Relaxed crystal structures

Mg2Pd6P (Immm), relaxed in r2SCAN:
{"group": "Immm", "cell": {"a": 5.797, "b": 5.969, "c": 8.302}, "sites": [["Mg", "4i", 0, 0, 0.2474], ["Pd", "4j", 0.5, 0, 0.2657], ["Pd", "8n", 0.2379, 0.2684, 0], ["P", "2b", 0, 0.5, 0.5]]}

Mg4Au2In5 (P2/m), relaxed in r2SCAN:
{"group": "P2/m", "cell": {"a": 7.692, "b": 3.274, "c": 9.509, "beta": 92.87}, "sites": [["Mg", "2m", 0.2904, 0, 0.5732], ["Mg", "2m", 0.2955, 0, 0.1425], ["Au", "2n", 0.4125, 0.5, 0.3612], ["In", "1b", 0, 0.5, 0], ["In", "2n", 0.0321, 0.5, 0.3319], ["In", "2n", 0.353, 0.5, 0.8647]]}

MgHf3N4 (Pm-3m), relaxed in PBEsol:
{"group": "Pm-3m", "cell": {"a": 4.467}, "sites": [["Mg", "1a", 0, 0, 0], ["Hf", "3c", 0, 0.5, 0.5], ["N", "1b", 0.5, 0.5, 0.5], ["N", "3d", 0.5, 0, 0]]}

Mg7Pt2Au2 (I4/mmm), relaxed in r2SCAN:
{"group": "I4/mmm", "cell": {"a": 3.362, "c": 34.198}, "sites": [["Mg", "2a", 0, 0, 0], ["Mg", "4e", 0, 0, 0.0889], ["Mg", "4e", 0, 0, 0.3566], ["Mg", "4e", 0, 0, 0.2759], ["Pt", "4e", 0, 0, 0.1832], ["Au", "4e", 0, 0, 0.4534]]}
